Relaxed crystal structures

H2TeO4 (P21/c), relaxed in r2SCAN+rVV10:
{"group": "P2_1/c", "cell": {"a": 5.71, "b": 4.892, "c": 5.267, "beta": 118.26}, "sites": [["Te", "2a", 0, 0, 0], ["O", "4e", 0.3583, 0.8745, 0.1588], ["O", "4e", 0.1033, 0.1822, 0.3619], ["H", "4e", 0.4784, 0.0329, 0.2316]]}

OsO2(OH)2 (P21/c), relaxed in r2SCAN:
{"group": "P2_1/c", "cell": {"a": 5.173, "b": 5.024, "c": 5.555, "beta": 112.21}, "sites": [["Os", "2a", 0, 0, 0], ["O", "4e", 0.3126, 0.8302, 0.0846], ["O", "4e", 0.1614, 0.3062, 0.8534], ["H", "4e", 0.3543, 0.2558, 0.8785]]}

FeAl2O4 (I41/amd), relaxed in r2SCAN+rVV10:
{"group": "I4_1/amd", "origin": 2, "cell": {"a": 5.816, "c": 7.91}, "sites": [["Fe", "4a", 0, 0.75, 0.125], ["Al", "8d", 0, 0, 0.5], ["O", "16h", 0, 0.4656, 0.2608]]}

H2TeO4 (P21/c), relaxed in r2SCAN+rVV10:
{"group": "P2_1/c", "cell": {"a": 5.843, "b": 4.847, "c": 5.222, "beta": 116.85}, "sites": [["Te", "2a", 0, 0, 0], ["O", "4e", 0.3419, 0.8654, 0.1273], ["O", "4e", 0.1131, 0.1845, 0.3625], ["H", "4e", 0.3984, 0.7593, 0.3054]]}
